Computed properties of Cs6TeSO8F2 (F-43m)

This crystal was derived from Cs3TeO4F (P-43m; itself a constructed crystal) by replacing 50% of the Te by S in an ordered pattern.

How was it computed?
Structure relaxed by HSE06 in the program VASP. Also run on that structure: G0W0@r2SCAN (VASP).

Computing times, on virtual CPUs of a shared AMD EPYC server
Method | k-points | One run
HSE06 (VASP) | 2×2×2 | 7.3 min on 8 CPUs
r2SCAN (VASP) | 4×4×4 | 2.8 min on 12 CPUs
r2SCAN+rVV10 (VASP) | 4×4×4 | 17 min on 2 CPUs
DD-PBE0 (VASP) | 2×2×2 | 4.1 min on 8 CPUs
G0W0@r2SCAN (VASP) | 2×2×2 | 25 min on 16 CPUs
evGW0@PBEsol (VASP) | 2×2×2 | 24 min on 16 CPUs
G0W0+BSE (VASP) | 3×3×3 | 15 min on 16 CPUs
One run is the wall time to compute the 18-atom cell from scratch, at fixed geometry with those k-points, plus any analysis of its bands, orbitals and charges, which differs between methods. One run of DD-PBE0 (VASP) leaves out the run for its permittivity. Semilocal runs correct the energies, forces and stresses of HSE06 (VASP) for a coarse k-mesh, and a single run's time leaves them out. The time of a method with +BSE in its name includes its semilocal bands and screening, but not the run whose gap it borrows.

A machine-learned potential finds that this structure, once disturbed, distorts and gains at least 10 meV per atom. The G0W0@r2SCAN gap is rough, as its basis and k-mesh aren't fully converged. Spin-orbit coupling is left out of the properties listed below, though the crystal holds Te. The formation energy's elemental references include the S8 molecule. The HSE06 k-mesh is coarse, which can put its gap about 0.05 eV off.

Where are the atoms?
The crystal is cubic (F-43m). Its primitive cell in extended XYZ format, in Å:
18
Lattice="6.1056 0 6.1056 0 6.1056 6.1056 0 -6.1056 6.1056" pbc="T T T"
O 0.853 -5.252 6.959
O 1.044 1.044 7.15
O 0.853 -0.853 11.358
O 1.044 -1.044 5.061
O 5.252 -0.853 6.959
O 5.061 -1.044 13.256
O 5.252 -5.252 11.358
O 5.061 1.044 11.167
F 3.053 -3.053 9.158
F 3.053 3.053 9.158
S 0 0 0
Te 0 0 6.106
Cs 6.103 3.053 9.158
Cs 0.002 3.053 9.158
Cs 3.053 6.103 9.158
Cs 3.053 0.002 9.158
Cs 3.053 3.053 12.209
Cs 3.053 3.053 6.108

What does the calculation predict?
Property | Method and value
Band gap (eV) | HSE06 gives 4.16, G0W0@r2SCAN gives 5.93
Formation energy (eV/atom) | HSE06 gives −1.922
Volume per atom (Å³) | HSE06 gives 25.29

In HSE06 the gap is direct in this ordered cell; the valence edge is mainly O p. The self-consistent evGW0@PBEsol in the program VASP gives a band gap of 6.13 eV. PBEsol in the program Quantum ESPRESSO disagrees on the band gap, giving 2.24 eV. vdW-DF3-opt1 typically makes a semiconductor's gap 1.2 eV too narrow. VdW-DF3-opt1 in the program Quantum ESPRESSO disagrees on the band gap, giving 2.35 eV. Excitons were added by the Bethe-Salpeter equation (G0W0+BSE, in VASP), on r2SCAN bands moved rigidly to the gap of G0W0@r2SCAN. A supercell's folded zone can make an indirect gap and its exciton count as direct. In tests, such excitons' binding energies lay 10 to 90% above those of published calculations. The ions are held still. In a polar crystal their screening weakens the real binding, at times severalfold if it is well under 1 eV. The equation's k-mesh and limited bands can put its refractive index 5% off, or 10% near the absorption edge. Too narrow a borrowed gap puts the excitons too low by as much, and an index too high. In G0W0+BSE, the lowest direct exciton's binding energy is 1.83 eV and the mean refractive index at 589 nm is 1.53. The binding energy counts from the smallest direct gap, and that exciton is dark or weak.

What is known of its stability?
At 0 K, the machine-learned potential SevenNet-l3i5 finds a vibration that is very soft or unstable.